Relaxed surfaces of Sr8P5F (P1)

Miller indices refer to the conventional cell with roughly a = 7.9 Å, b = 7.9 Å, c = 7.9 Å, alpha = 110.0°, beta = 110.0°, gamma = 108.5°. A slab's termination, or an adsorbate's site, needn't be the most stable one. Unless it was free, the lattice is the bulk crystal's, which may come from another functional.

A (1-10) slab (2 F, 10 P and 16 Sr atoms), relaxed in r2SCAN+rVV10 with the first 11 atoms held:
28
Lattice="7.943 0 0 -2.6923 7.5818 0 0 0 27.7286" pbc="T T F"
Sr 3.014 7.13 11.608
P 6.535 2.47 11.684
Sr 0.197 4.791 12.466
Sr 1.728 1.176 12.706
Sr 4.253 3.546 13.411
P 5.244 6.41 13.515
F 3.731 1.075 14.214
Sr 6.985 1.656 14.978
P 1.318 3.636 15.016
Sr -1.004 5.772 15.955
Sr 3.232 5.759 15.995
F -0.487 4.071 8.519
Sr 1.531 5.506 8.599
P 3.808 7.341 8.656
Sr 0.399 1.916 9.377
Sr 4.457 1.83 9.456
Sr 5.711 5.337 9.792
P 0.032 7.232 10.456
P 2.656 3.853 10.838
Sr 2.981 1.585 16.504
P 5.325 3.482 16.897
P 7.866 0.177 17.684
Sr 0.439 3.4 18.121
P 1.257 6.392 18.123
Sr 5.375 1.282 19.02
Sr 3.887 5.04 19.155
P 2.756 2.519 19.82
Sr -0.832 7.459 19.855

A (1-10) slab (2 F, 10 P and 16 Sr atoms), relaxed in r2SCAN+rVV10 with the first 11 atoms held:
28
Lattice="7.943 0 0 -2.6923 7.5818 0 0 0 27.663" pbc="T T F"
Sr 5.504 0.887 11.702
Sr 4.343 4.854 11.942
Sr -1.075 7.225 12.647
P 2.609 2.507 12.75
F -1.597 4.753 13.449
Sr 1.657 5.335 14.214
P 3.933 7.315 14.251
Sr 0.596 1.856 15.23
Sr 4.304 1.869 15.19
Sr 5.575 5.258 15.792
P -0.016 7.142 16.06
Sr 6.968 1.675 7.824
P 1.192 3.44 7.955
Sr 3.172 5.366 8.733
Sr -0.838 5.521 8.651
Sr 2.8 1.524 9.568
P 5.32 3.295 9.625
P 5.225 7.499 9.976
P 1.175 6.2 10.877
Sr 0.247 3.347 11.072
P 2.582 3.89 16.764
P 6.612 2.542 17.229
Sr 2.947 7.295 17.77
Sr 0.102 4.906 18.202
Sr 1.579 1.016 18.45
Sr 4.483 3.385 19.017
P 5.42 6.138 18.977
F 3.896 0.976 19.17

A (001) slab (2 F, 10 P and 16 Sr atoms), relaxed in r2SCAN+rVV10 with the first 12 atoms held:
28
Lattice="7.9248 0 0 2.6725 7.5806 0 0 0 26.9696" pbc="T T F"
P 1.401 2.161 11.135
Sr 6.384 0.944 11.759
Sr 7.686 4.582 11.879
Sr 3.662 3.35 12.736
P 2.699 6.114 12.74
F 6.971 6.922 14.23
Sr 0.855 1.254 14.251
P 6.455 3.081 14.268
Sr 5.025 5.603 15.131
Sr 8.95 5.459 15.215
Sr 4.923 1.06 15.947
P 2.597 2.997 16.029
Sr 6.287 5.333 7.839
F 1.437 3.283 7.901
P 4.077 7.057 7.938
Sr 7.626 1.695 8.606
Sr 3.348 1.706 8.676
Sr 2.29 5.085 9.26
P 7.859 6.966 9.646
P 5.341 3.588 10.069
Sr 4.923 6.849 10.846
P 2.754 7.303 16.971
Sr 7.475 2.964 17.374
P 6.67 5.884 17.578
Sr 2.527 0.81 18.338
Sr 3.996 4.555 18.25
P 5.139 2.05 19.057
Sr 8.768 7.017 19.211

A (1-11) slab (3 F, 15 P and 24 Sr atoms), relaxed in r2SCAN+rVV10 with the first 14 atoms held:
42
Lattice="9.1839 0 0 0.0089 9.2224 0 0 0 28.7634" pbc="T T F"
F 4.071 7.704 12.331
Sr 2.806 0.812 12.46
Sr 1.8 6.649 12.477
P 2.307 3.731 13.111
Sr 8.557 3.056 13.358
Sr 5.277 4.169 13.585
P 7.922 5.931 14.107
P 5.874 1.343 14.215
Sr 5.083 7.679 14.636
Sr 8.477 8.751 14.661
P 2.215 8.438 15.338
Sr 3.16 2.049 15.769
Sr 1.661 5.515 15.839
P 4.547 4.916 16.432
F 8.309 2.965 7.806
Sr 6.128 1.86 7.924
Sr 7.773 5.376 7.875
Sr 4.052 7.577 8.618
P 6.883 8.228 8.672
Sr 0.614 8.744 9.039
P 3.304 1.172 9.386
P 1.326 5.905 9.495
Sr 0.448 2.964 9.899
Sr 3.789 4.004 10.089
P 6.741 3.729 10.649
Sr 7.693 6.555 11.182
Sr 6.254 0.776 11.259
P 9.15 0.232 11.831
F 8.495 3.062 17.014
Sr 7.403 5.339 17.098
Sr 6.312 1.984 17.288
P 7.108 8.285 17.528
Sr 0.869 8.69 18.104
Sr 4.196 7.769 18.157
P 3.164 1.41 18.856
P 1.156 5.838 18.87
Sr 3.722 4.325 19.173
Sr 0.114 2.966 19.321
P 7.47 0.201 19.456
P 6.568 4.098 19.969
Sr 7.923 6.63 20.502
Sr 5.388 1.581 20.941
